Relaxed structures from a DFT study of Si substituting for Mo at the (211) twin boundary in C11b MoSi2

They can include metastable forms and reference structures, such as a clean host or a free molecule. Learned potentials proposed many of the starting structures, and made any amorphous part.

A periodic cell (Mo53Si109), relaxed in r2SCAN with the first 27 atoms held:
162
Lattice="9.3072 3.9741 0 -2.8638 7.9482 0 0 0 25.7905" pbc="T T T"
Si 2.416 1.408 0
Mo 4.375 2.888 0
Si -0.39 4.099 0
Si 6.769 4.099 0
Si 4.564 5.382 0
Mo -0.637 6.862 0
Mo 6.523 6.862 0
Si 1.757 8.073 0
Si 6.712 9.357 0
Si 1.405 5.664 1.226
Si 8.564 5.664 1.226
Si 3.553 9.638 1.226
Mo 1.447 3.079 1.564
Mo 3.594 7.053 1.564
Mo 5.742 11.027 1.564
Si 3.587 4.451 1.991
Si -1.425 8.425 1.991
Si 5.735 8.425 1.991
Si 3.587 4.451 23.8
Si -1.425 8.425 23.8
Si 5.735 8.425 23.8
Mo 1.447 3.079 24.226
Mo 3.594 7.053 24.226
Mo 5.742 11.027 24.226
Si 1.405 5.664 24.564
Si 8.564 5.664 24.564
Si 3.553 9.638 24.564
Si 3.616 1.923 2.439
Si -1.396 5.897 2.439
Si 5.763 5.897 2.442
Mo 0.709 7.299 2.944
Mo 7.869 7.298 2.947
Mo 5.722 3.325 2.951
Si 0.693 4.716 3.419
Si 7.853 4.717 3.423
Si 2.841 8.691 3.421
Si 0.726 2.19 3.839
Si 2.874 6.165 3.841
Si 5.022 10.139 3.843
Mo 2.865 3.586 4.332
Mo -2.145 7.561 4.332
Mo 5.014 7.561 4.332
Si 5.01 4.998 4.826
Si -0.001 8.97 4.82
Si 7.155 8.972 4.822
Si 5.025 2.461 5.25
Si 0.015 6.434 5.239
Si 7.169 6.437 5.251
Mo 0.006 3.861 5.755
Mo 7.174 3.859 5.769
Mo 2.156 7.827 5.756
Si 0.008 1.281 6.202
Si 2.152 5.252 6.205
Si 4.298 9.223 6.212
Si 2.154 2.722 6.675
Si 4.3 6.694 6.677
Si 6.456 10.662 6.675
Mo 4.292 4.115 7.14
Mo -0.706 8.09 7.142
Mo 6.438 8.09 7.144
Si -0.715 5.512 7.631
Si 6.435 5.514 7.641
Si 1.428 9.481 7.631
Si -0.722 2.967 8.066
Si 6.444 2.969 8.07
Si 1.441 6.94 8.075
Mo 1.435 4.362 8.587
Mo 8.608 4.381 8.572
Mo 3.561 8.356 8.581
Si 1.429 1.78 8.979
Si 3.59 5.778 9.041
Si 5.719 9.756 9.043
Si 3.62 3.241 9.458
Si -1.425 7.218 9.453
Si 5.78 7.222 9.481
Mo 5.748 4.647 9.922
Mo -1.411 4.669 9.921
Mo 0.684 8.626 9.985
Si 7.862 6.028 10.459
Si 0.705 6.056 10.489
Si 2.883 10.029 10.464
Si 7.875 3.543 10.887
Si 0.708 3.588 10.878
Si 2.892 7.483 10.909
Mo 2.904 4.86 11.316
Mo 5.036 8.861 11.32
Si 3.175 2.423 11.741
Si -2.111 6.165 11.728
Si 5.069 6.275 11.671
Si -1.338 8.513 11.808
Si -0.192 2.398 12.656
Mo -0.04 5.036 12.929
Mo 7.026 5.075 12.908
Si 1.984 6.485 12.865
Mo 2.149 9.007 12.926
Si 4.065 10.527 12.887
Si 4.742 3.854 13.038
Si 6.875 7.784 13.024
Si -0.033 7.626 13.528
Si 2.806 2.289 14.062
Si -2.19 6.235 14.108
Si 5.012 6.258 14.127
Mo 0.674 0.873 14.448
Mo 2.835 4.848 14.485
Mo 4.968 8.833 14.477
Si 0.667 3.449 14.843
Si 7.846 3.491 14.901
Si 2.871 7.437 14.917
Si 7.825 6.019 15.3
Si 2.816 9.99 15.345
Si 0.687 5.972 15.386
Mo -1.443 4.608 15.827
Mo 5.711 4.607 15.839
Mo 0.688 8.566 15.798
Si 3.579 3.206 16.316
Si -1.447 7.169 16.344
Si 5.733 7.189 16.328
Si 1.401 1.773 16.748
Si 5.697 9.721 16.749
Si 3.56 5.74 16.761
Mo 1.416 4.338 17.231
Mo 8.576 4.353 17.225
Mo 3.552 8.328 17.236
Si -0.731 2.943 17.713
Si 6.431 2.947 17.725
Si 1.422 6.918 17.728
Si -0.735 5.474 18.158
Si 6.422 5.483 18.155
Si 1.419 9.457 18.182
Mo 4.28 4.088 18.644
Mo -0.725 8.067 18.637
Mo 6.426 8.066 18.643
Si 2.135 2.695 19.115
Si 4.285 6.67 19.119
Si 6.43 10.646 19.114
Si -0.014 1.257 19.579
Si 2.133 5.227 19.579
Si 4.284 9.205 19.584
Mo -0.011 3.835 20.039
Mo 7.151 3.837 20.039
Mo 2.138 7.808 20.042
Si 5.011 2.443 20.546
Si -0.001 6.416 20.544
Si 7.157 6.417 20.541
Si 4.996 4.981 20.966
Si -0.015 8.955 20.968
Si 7.145 8.956 20.966
Mo 2.856 3.573 21.46
Mo -2.154 7.548 21.456
Mo 5.004 7.548 21.46
Si 0.716 2.179 21.948
Si 5.013 10.128 21.949
Si 2.865 6.152 21.95
Si 0.685 4.707 22.369
Si 7.845 4.708 22.369
Si 2.834 8.681 22.371
Mo 5.713 3.316 22.845
Mo 0.701 7.289 22.845
Mo 7.861 7.29 22.845
Si 3.61 1.916 23.349
Si -1.401 5.89 23.348
Si 5.758 5.891 23.348

A periodic cell (Mo53Si109), relaxed in r2SCAN with the first 27 atoms held:
162
Lattice="9.3072 3.9741 0 -2.8638 7.9482 0 0 0 25.7905" pbc="T T T"
Si 2.416 1.408 0
Mo 4.375 2.888 0
Si -0.39 4.099 0
Si 6.769 4.099 0
Si 4.564 5.382 0
Mo -0.637 6.862 0
Mo 6.523 6.862 0
Si 1.757 8.073 0
Si 6.712 9.357 0
Si 1.405 5.664 1.226
Si 8.564 5.664 1.226
Si 3.553 9.638 1.226
Mo 1.447 3.079 1.564
Mo 3.594 7.053 1.564
Mo 5.742 11.027 1.564
Si 3.587 4.451 1.991
Si -1.425 8.425 1.991
Si 5.735 8.425 1.991
Si 3.587 4.451 23.8
Si -1.425 8.425 23.8
Si 5.735 8.425 23.8
Mo 1.447 3.079 24.226
Mo 3.594 7.053 24.226
Mo 5.742 11.027 24.226
Si 1.405 5.664 24.564
Si 8.564 5.664 24.564
Si 3.553 9.638 24.564
Si 3.612 1.92 2.438
Si -1.398 5.895 2.438
Si 5.762 5.894 2.436
Mo 5.717 3.322 2.938
Mo 0.705 7.296 2.941
Mo 7.865 7.297 2.939
Si 0.688 4.715 3.418
Si 7.85 4.716 3.415
Si 2.836 8.688 3.415
Si 0.72 2.188 3.841
Si 2.867 6.16 3.839
Si 5.017 10.136 3.837
Mo 2.86 3.582 4.325
Mo -2.149 7.558 4.328
Mo 5.009 7.556 4.32
Si 5.002 4.991 4.815
Si -0.011 8.968 4.823
Si 7.151 8.968 4.817
Si 5.014 2.454 5.238
Si 0.003 6.43 5.246
Si 7.163 6.428 5.24
Mo 7.156 3.848 5.737
Mo -0.005 3.85 5.744
Mo 2.144 7.823 5.739
Si -0.009 1.272 6.211
Si 2.137 5.245 6.203
Si 4.291 9.216 6.192
Si 2.141 2.716 6.673
Si 4.294 6.681 6.654
Si 6.44 10.662 6.668
Mo 4.287 4.107 7.132
Mo -0.724 8.087 7.147
Mo 6.433 8.08 7.128
Si -0.736 5.504 7.633
Si 6.431 5.499 7.625
Si 1.42 9.479 7.621
Si 6.45 2.969 8.034
Si -0.727 2.964 8.055
Si 1.428 6.937 8.058
Mo 3.575 8.338 8.531
Mo 1.418 4.381 8.553
Mo 8.576 4.372 8.55
Si 1.4 1.805 9.033
Si 3.567 5.757 9.019
Si 5.713 9.748 9.021
Si 5.743 7.203 9.445
Si 3.587 3.242 9.477
Si -1.432 7.218 9.477
Mo -1.446 4.638 9.931
Mo 5.726 4.616 9.937
Mo 0.723 8.637 9.938
Si 2.882 9.998 10.317
Si 0.658 6.044 10.437
Si 7.827 6.014 10.432
Si 2.888 7.445 10.849
Si 0.647 3.524 10.891
Si 7.83 3.463 10.957
Mo 0.656 0.897 11.312
Mo 2.829 4.885 11.32
Mo 5.013 8.821 11.277
Si 2.677 2.361 11.663
Si -2.179 6.247 11.671
Si 5.062 6.29 11.656
Si 1.577 8.898 12.465
Si -0.32 2.559 12.908
Si 4.7 4.076 12.89
Mo 7.061 5.008 12.894
Mo -0.079 5.065 12.895
Si 1.859 6.552 12.936
Si -0.521 7.679 12.898
Si 6.816 7.821 12.915
Si 3.712 10.289 12.913
Si 2.856 2.222 14.079
Si -2.173 6.234 14.127
Si 5.052 6.278 14.153
Mo 0.686 0.881 14.465
Mo 2.862 4.833 14.458
Mo 5.012 8.813 14.513
Si 7.845 3.461 14.848
Si 0.718 3.483 14.889
Si 2.861 7.471 14.944
Si 0.677 6.034 15.353
Si 7.842 6.003 15.358
Si 2.844 9.95 15.433
Mo -1.425 4.617 15.849
Mo 5.738 4.601 15.854
Mo 0.728 8.594 15.918
Si 3.6 3.209 16.311
Si -1.415 7.2 16.32
Si 5.755 7.19 16.35
Si 1.424 1.787 16.753
Si 3.573 5.747 16.752
Si 5.725 9.732 16.768
Mo 1.431 4.363 17.237
Mo 8.589 4.359 17.236
Mo 3.595 8.321 17.269
Si -0.71 2.95 17.731
Si 6.456 2.949 17.738
Si 1.444 6.916 17.737
Si -0.722 5.488 18.154
Si 6.441 5.484 18.163
Si 1.433 9.466 18.178
Mo 4.298 4.094 18.662
Mo -0.718 8.072 18.657
Mo 6.448 8.069 18.663
Si 2.152 2.704 19.116
Si 4.303 6.668 19.13
Si 6.451 10.651 19.12
Si 0.001 1.261 19.578
Si 2.149 5.232 19.586
Si 4.301 9.207 19.596
Mo 0.005 3.839 20.048
Mo 7.165 3.839 20.052
Mo 2.153 7.812 20.056
Si 0.011 6.421 20.544
Si 7.171 6.42 20.547
Si 5.023 2.446 20.55
Si 5.009 4.984 20.972
Si -0.004 8.961 20.968
Si 7.157 8.96 20.971
Mo 2.867 3.575 21.469
Mo 5.016 7.549 21.47
Mo -2.144 7.551 21.467
Si 0.725 2.182 21.948
Si 2.873 6.154 21.951
Si 5.022 10.13 21.951
Si 0.693 4.711 22.37
Si 7.854 4.712 22.372
Si 2.841 8.685 22.373
Mo 5.721 3.32 22.854
Mo 0.708 7.294 22.852
Mo 7.869 7.294 22.852
Si 3.615 1.917 23.351
Si -1.396 5.892 23.35
Si 5.764 5.891 23.352

A periodic cell (Mo53Si109), relaxed in r2SCAN with the first 27 atoms held:
162
Lattice="9.3072 3.9741 0 -2.8638 7.9482 0 0 0 25.7905" pbc="T T T"
Si 2.416 1.408 0
Mo 4.375 2.888 0
Si -0.39 4.099 0
Si 6.769 4.099 0
Si 4.564 5.382 0
Mo -0.637 6.862 0
Mo 6.523 6.862 0
Si 1.757 8.073 0
Si 6.712 9.357 0
Si 1.405 5.664 1.226
Si 8.564 5.664 1.226
Si 3.553 9.638 1.226
Mo 1.447 3.079 1.564
Mo 3.594 7.053 1.564
Mo 5.742 11.027 1.564
Si 3.587 4.451 1.991
Si -1.425 8.425 1.991
Si 5.735 8.425 1.991
Si 3.587 4.451 23.8
Si -1.425 8.425 23.8
Si 5.735 8.425 23.8
Mo 1.447 3.079 24.226
Mo 3.594 7.053 24.226
Mo 5.742 11.027 24.226
Si 1.405 5.664 24.564
Si 8.564 5.664 24.564
Si 3.553 9.638 24.564
Si 3.614 1.915 2.425
Si -1.399 5.891 2.434
Si 5.763 5.891 2.43
Mo 5.716 3.319 2.949
Mo 0.704 7.29 2.954
Mo 7.863 7.292 2.957
Si 0.685 4.706 3.414
Si 7.846 4.71 3.421
Si 2.839 8.681 3.403
Si 0.717 2.182 3.839
Si 2.875 6.15 3.823
Si 5.018 10.132 3.839
Mo 2.857 3.572 4.333
Mo 5.005 7.551 4.335
Mo -2.14 7.555 4.364
Si 5.004 4.988 4.822
Si -0.007 8.96 4.809
Si 7.146 8.956 4.827
Si 5.025 2.455 5.219
Si 0.007 6.412 5.239
Si 7.158 6.42 5.248
Mo 2.151 7.808 5.745
Mo -0.009 3.842 5.764
Mo 7.155 3.841 5.758
Si -0.017 1.263 6.214
Si 2.154 5.208 6.182
Si 4.298 9.21 6.199
Si 2.137 2.698 6.679
Si 4.299 6.666 6.673
Si 6.433 10.649 6.687
Mo 4.289 4.079 7.152
Mo -0.687 8.081 7.204
Mo 6.413 8.072 7.165
Si 1.474 9.487 7.499
Si -0.733 5.49 7.647
Si 6.424 5.489 7.647
Si 1.486 6.843 7.958
Si 6.452 2.946 8.078
Si -0.736 2.959 8.073
Mo 1.442 4.347 8.576
Mo 8.578 4.361 8.557
Mo 3.526 8.326 8.594
Si 1.319 1.79 9.04
Si 3.586 5.755 9.069
Si 5.714 9.723 9.06
Si 3.619 3.257 9.501
Si -1.506 7.196 9.473
Si 5.771 7.192 9.509
Si 0.771 8.481 9.696
Mo -1.409 4.645 9.943
Mo 5.744 4.607 9.94
Si 0.689 5.968 10.496
Si 7.833 6.034 10.471
Si 2.887 9.988 10.54
Si 0.73 3.473 10.941
Si 7.877 3.479 10.912
Si 2.991 7.445 10.981
Mo 0.673 0.881 11.33
Mo 2.86 4.854 11.334
Mo 5.033 8.829 11.339
Si 2.943 2.113 11.65
Si 5.077 6.226 11.724
Si -2.082 6.283 11.711
Si -0.257 2.584 12.923
Mo -0.062 5.074 12.896
Mo 7.122 5.051 12.893
Si 1.87 6.573 12.89
Mo 2.114 9.066 12.933
Si 4.077 10.52 12.914
Si 6.854 7.819 12.96
Si -0.329 7.851 13.038
Si 4.723 3.851 13.064
Si 2.863 2.321 14.098
Si -2.15 6.276 14.122
Si 5.001 6.285 14.106
Mo 0.682 0.911 14.479
Mo 2.817 4.886 14.475
Mo 4.999 8.85 14.48
Si 0.704 3.509 14.914
Si 7.871 3.503 14.915
Si 2.855 7.471 14.905
Si 7.826 6.04 15.35
Si 2.822 10.007 15.335
Si 0.67 6.043 15.351
Mo -1.436 4.636 15.838
Mo 5.718 4.631 15.816
Mo 0.707 8.609 15.826
Si 3.584 3.24 16.322
Si -1.421 7.217 16.331
Si 5.74 7.212 16.324
Si 1.416 1.801 16.756
Si 3.563 5.771 16.751
Si 5.711 9.744 16.758
Mo 1.421 4.377 17.239
Mo 8.579 4.379 17.235
Mo 3.57 8.351 17.235
Si -0.72 2.968 17.729
Si 6.437 2.966 17.724
Si 1.427 6.944 17.725
Si -0.731 5.503 18.157
Si 6.427 5.501 18.155
Si 1.416 9.477 18.153
Mo 4.288 4.111 18.644
Mo -0.726 8.085 18.648
Mo 6.433 8.084 18.647
Si 2.142 2.716 19.116
Si 4.289 6.689 19.114
Si 6.438 10.663 19.117
Si -0.009 1.274 19.584
Si 2.139 5.248 19.583
Si 4.287 9.221 19.582
Mo -0.005 3.851 20.044
Mo 7.155 3.851 20.042
Mo 2.143 7.826 20.043
Si 5.013 2.457 20.541
Si 0.002 6.431 20.543
Si 7.161 6.43 20.542
Si 5 4.994 20.965
Si -0.011 8.969 20.966
Si 7.148 8.968 20.966
Mo 2.86 3.584 21.461
Mo -2.152 7.558 21.462
Mo 5.008 7.558 21.461
Si 0.719 2.188 21.948
Si 2.867 6.162 21.948
Si 5.015 10.136 21.948
Si 0.688 4.716 22.371
Si 7.847 4.715 22.37
Si 2.836 8.69 22.37
Mo 5.716 3.323 22.848
Mo 0.704 7.297 22.848
Mo 7.863 7.297 22.848
Si 3.611 1.921 23.346
Si -1.401 5.895 23.346
Si 5.758 5.895 23.346

A slab (Mo53Si109), relaxed in r2SCAN with the first 27 atoms held:
162
Lattice="9.3072 3.9741 0 -2.8638 7.9482 0 0 0 37.88" pbc="T T F"
Si 3.594 4.459 16.245
Si -1.418 8.433 16.245
Si 5.742 8.433 16.245
Mo 1.453 3.088 16.674
Mo 3.601 7.062 16.674
Mo 5.749 11.036 16.674
Si 1.408 5.668 17.004
Si 8.568 5.668 17.004
Si 3.556 9.642 17.004
Si 2.414 1.414 18.241
Mo 4.373 2.893 18.238
Si -0.395 4.103 18.222
Si 6.764 4.103 18.222
Si 4.562 5.388 18.241
Mo -0.639 6.867 18.238
Mo 6.521 6.867 18.238
Si 1.752 8.077 18.222
Si 6.71 9.362 18.241
Si 1.387 5.667 19.472
Si 8.547 5.667 19.472
Si 3.535 9.641 19.472
Mo 1.431 3.083 19.799
Mo 3.579 7.056 19.799
Mo 5.727 11.031 19.799
Si 3.576 4.454 20.228
Si -1.435 8.428 20.228
Si 5.724 8.428 20.228
Si 2.68 2.358 6.5
Si 4.828 6.332 6.5
Si 6.976 10.306 6.5
Mo 0.688 0.852 6.986
Mo 2.836 4.826 6.986
Mo 4.984 8.8 6.986
Si 0.676 3.493 7.382
Si 7.835 3.493 7.382
Si 2.824 7.467 7.382
Si 0.741 5.976 7.827
Si 7.9 5.976 7.827
Si 2.889 9.951 7.827
Mo -1.431 4.635 8.3
Mo 5.729 4.635 8.3
Mo 0.717 8.609 8.3
Si 3.604 3.22 8.678
Si -1.407 7.194 8.678
Si 5.752 7.194 8.678
Si 1.424 1.798 9.207
Si 3.572 5.772 9.207
Si 5.72 9.746 9.207
Mo 1.432 4.366 9.721
Mo 8.591 4.366 9.721
Mo 3.579 8.34 9.721
Si -0.713 2.965 10.15
Si 6.447 2.965 10.15
Si 1.435 6.94 10.15
Si -0.715 5.508 10.584
Si 6.444 5.507 10.584
Si 1.433 9.481 10.584
Mo 4.306 4.109 11.09
Mo -0.705 8.084 11.09
Mo 6.454 8.084 11.09
Si 2.16 2.71 11.556
Si 4.308 6.684 11.556
Si 6.456 10.659 11.556
Si 0.006 1.279 12.024
Si 2.154 5.253 12.024
Si 4.302 9.227 12.024
Mo 0.007 3.852 12.502
Mo 7.166 3.852 12.502
Mo 2.155 7.826 12.502
Si 5.028 2.456 12.981
Si 0.017 6.43 12.981
Si 7.176 6.431 12.981
Si 5.014 4.998 13.399
Si 0.002 8.972 13.399
Si 7.161 8.972 13.399
Mo 2.875 3.588 13.91
Mo -2.137 7.562 13.91
Mo 5.023 7.562 13.91
Si 0.732 2.192 14.389
Si 2.88 6.166 14.389
Si 5.028 10.141 14.389
Si 0.699 4.723 14.807
Si 7.858 4.723 14.807
Si 2.847 8.697 14.807
Mo 5.726 3.33 15.303
Mo 0.714 7.305 15.303
Mo 7.873 7.305 15.302
Si 3.619 1.927 15.787
Si -1.393 5.901 15.786
Si 5.767 5.901 15.786
Si 3.601 1.924 20.682
Si -1.409 5.899 20.682
Si 5.751 5.898 20.679
Mo 5.706 3.324 21.186
Mo 0.694 7.298 21.188
Mo 7.855 7.299 21.186
Si 0.677 4.716 21.665
Si 7.839 4.716 21.663
Si 2.825 8.689 21.663
Si 0.711 2.187 22.083
Si 2.858 6.16 22.082
Si 5.009 10.135 22.079
Mo 2.85 3.582 22.568
Mo -2.159 7.558 22.57
Mo 4.998 7.556 22.564
Si 4.991 4.992 23.064
Si -0.021 8.968 23.072
Si 7.14 8.969 23.067
Si 5.007 2.454 23.485
Si -0.004 6.43 23.491
Si 7.157 6.429 23.486
Mo -0.011 3.85 23.994
Mo 7.149 3.85 23.988
Mo 2.136 7.822 23.992
Si 4.285 9.215 24.445
Si -0.012 1.271 24.459
Si 2.13 5.242 24.457
Si 2.13 2.71 24.927
Si 4.284 6.681 24.912
Si 6.432 10.659 24.923
Mo 4.277 4.103 25.38
Mo -0.726 8.085 25.402
Mo 6.426 8.08 25.375
Si -0.732 5.503 25.859
Si 6.434 5.506 25.853
Si 1.422 9.479 25.855
Si -0.732 2.964 26.33
Si 6.44 2.971 26.298
Si 1.419 6.933 26.325
Mo 1.414 4.365 26.808
Mo 8.576 4.362 26.8
Mo 3.569 8.33 26.794
Si 1.403 1.788 27.31
Si 3.56 5.733 27.276
Si 5.706 9.732 27.286
Si 3.55 3.216 27.732
Si -1.453 7.198 27.741
Si 5.718 7.179 27.718
Mo -1.47 4.616 28.176
Mo 5.699 4.603 28.177
Mo 0.723 8.606 28.213
Si 2.882 10.02 28.582
Si 0.684 6.029 28.698
Si 7.845 6.021 28.701
Si 2.898 7.38 29.1
Si 0.67 3.505 29.219
Si 7.884 3.483 29.183
Mo 0.708 0.931 29.591
Mo 2.846 4.896 29.593
Mo 4.986 8.857 29.56
Si 2.775 2.288 30.045
Si -2.173 6.241 30.076
Si 5.039 6.254 30.087
Si 4.963 3.814 30.518
Si -0.134 7.693 30.532
Si 7.1 7.715 30.534
Si 2.178 8.962 30.8
Mo 7.102 5.043 30.913
Mo -0.065 5.145 30.921
Si -0.238 2.629 31.446
Si 4.281 10.522 31.395
Si 2.038 6.405 31.521

A slab (Mo53Si109), relaxed in r2SCAN with the first 27 atoms held:
162
Lattice="9.3072 3.9741 0 -2.8638 7.9482 0 0 0 37.88" pbc="T T F"
Si 3.594 4.459 16.245
Si -1.418 8.433 16.245
Si 5.742 8.433 16.245
Mo 1.453 3.088 16.674
Mo 3.601 7.062 16.674
Mo 5.749 11.036 16.674
Si 1.408 5.668 17.004
Si 8.568 5.668 17.004
Si 3.556 9.642 17.004
Si 2.414 1.414 18.241
Mo 4.373 2.893 18.238
Si -0.395 4.103 18.222
Si 6.764 4.103 18.222
Si 4.562 5.388 18.241
Mo -0.639 6.867 18.238
Mo 6.521 6.867 18.238
Si 1.752 8.077 18.222
Si 6.71 9.362 18.241
Si 1.387 5.667 19.472
Si 8.547 5.667 19.472
Si 3.535 9.641 19.472
Mo 1.431 3.083 19.799
Mo 3.579 7.056 19.799
Mo 5.727 11.031 19.799
Si 3.576 4.454 20.228
Si -1.435 8.428 20.228
Si 5.724 8.428 20.228
Si 2.552 2.34 6.388
Si -2.201 6.144 6.41
Si -0.837 8.031 6.371
Si 4.846 6.324 6.475
Mo 2.826 4.813 6.958
Mo 4.997 8.823 6.957
Si 7.872 3.441 7.443
Si 0.65 3.495 7.395
Si 2.862 7.439 7.382
Si 0.735 5.969 7.762
Si 2.893 9.958 7.806
Si 7.894 6.022 7.936
Mo -1.446 4.645 8.339
Mo 5.781 4.65 8.288
Mo 0.73 8.575 8.276
Si 3.622 3.208 8.639
Si -1.501 7.214 8.672
Si 5.732 7.208 8.675
Si 1.412 1.801 9.181
Si 3.581 5.743 9.189
Si 5.718 9.732 9.234
Mo 1.431 4.348 9.699
Mo 8.597 4.369 9.732
Mo 3.571 8.332 9.704
Si 6.444 2.964 10.149
Si 1.427 6.926 10.138
Si -0.715 2.964 10.198
Si -0.712 5.515 10.581
Si 6.433 5.512 10.588
Si 1.428 9.484 10.604
Mo 4.303 4.109 11.082
Mo -0.697 8.085 11.085
Mo 6.444 8.084 11.098
Si 2.16 2.713 11.539
Si 4.302 6.685 11.554
Si 6.462 10.659 11.569
Si 0.018 1.28 12.034
Si 2.156 5.25 12.023
Si 4.299 9.224 12.03
Mo 0.009 3.859 12.502
Mo 7.17 3.855 12.492
Mo 2.159 7.826 12.495
Si 5.031 2.459 12.981
Si 0.017 6.436 12.982
Si 7.177 6.431 12.987
Si 5.013 4.996 13.397
Si 0.002 8.97 13.395
Si 7.161 8.971 13.406
Mo 2.875 3.587 13.906
Mo -2.137 7.562 13.912
Mo 5.023 7.56 13.91
Si 0.734 2.194 14.391
Si 2.881 6.167 14.389
Si 5.028 10.142 14.391
Si 0.701 4.724 14.81
Si 7.858 4.722 14.808
Si 2.846 8.696 14.806
Mo 5.725 3.33 15.299
Mo 0.715 7.305 15.3
Mo 7.875 7.305 15.302
Si 3.62 1.927 15.789
Si -1.391 5.902 15.791
Si 5.767 5.901 15.789
Si 3.602 1.923 20.686
Si -1.409 5.898 20.686
Si 5.75 5.897 20.686
Mo 5.708 3.325 21.182
Mo 0.696 7.299 21.182
Mo 7.855 7.299 21.182
Si 0.68 4.717 21.666
Si 7.839 4.717 21.666
Si 2.828 8.691 21.666
Si 0.713 2.186 22.085
Si 2.861 6.16 22.085
Si 5.009 10.134 22.085
Mo 2.853 3.582 22.562
Mo -2.159 7.556 22.562
Mo 5.001 7.556 22.562
Si 4.992 4.995 23.072
Si -0.02 8.969 23.072
Si 7.14 8.969 23.072
Si 5.009 2.453 23.489
Si -0.002 6.428 23.489
Si 7.157 6.428 23.489
Mo -0.009 3.848 23.986
Mo 7.151 3.848 23.986
Mo 2.139 7.822 23.986
Si -0.012 1.27 24.459
Si 2.136 5.244 24.459
Si 4.284 9.219 24.459
Si 2.135 2.707 24.927
Si 4.283 6.681 24.926
Si 6.431 10.655 24.926
Mo 4.28 4.104 25.375
Mo -0.731 8.079 25.375
Mo 6.428 8.079 25.375
Si -0.726 5.504 25.856
Si 6.434 5.504 25.856
Si 1.422 9.478 25.856
Si -0.725 2.96 26.327
Si 6.434 2.96 26.327
Si 1.423 6.934 26.327
Mo 1.423 4.36 26.794
Mo 8.583 4.36 26.794
Mo 3.571 8.334 26.794
Si 1.41 1.784 27.301
Si 3.558 5.758 27.301
Si 5.706 9.732 27.301
Si 3.563 3.218 27.734
Si -1.449 7.192 27.734
Si 5.711 7.192 27.734
Mo -1.454 4.618 28.161
Mo 5.706 4.617 28.161
Mo 0.694 8.592 28.161
Si 0.687 6.024 28.678
Si 7.846 6.024 28.678
Si 2.835 9.999 28.678
Si 0.721 3.472 29.203
Si 7.88 3.472 29.203
Si 2.868 7.446 29.203
Mo 0.697 0.914 29.584
Mo 2.845 4.888 29.584
Mo 4.992 8.862 29.584
Si 2.868 2.254 30.056
Si -2.144 6.228 30.056
Si 5.016 6.228 30.056
Si 4.951 3.744 30.501
Si -0.06 7.718 30.501
Si 7.099 7.718 30.501
Mo -0.049 5.078 30.896
Mo 7.11 5.078 30.896
Mo 2.099 9.052 30.896
Si -0.203 2.61 31.382
Si 1.945 6.584 31.382
Si 4.093 10.558 31.382
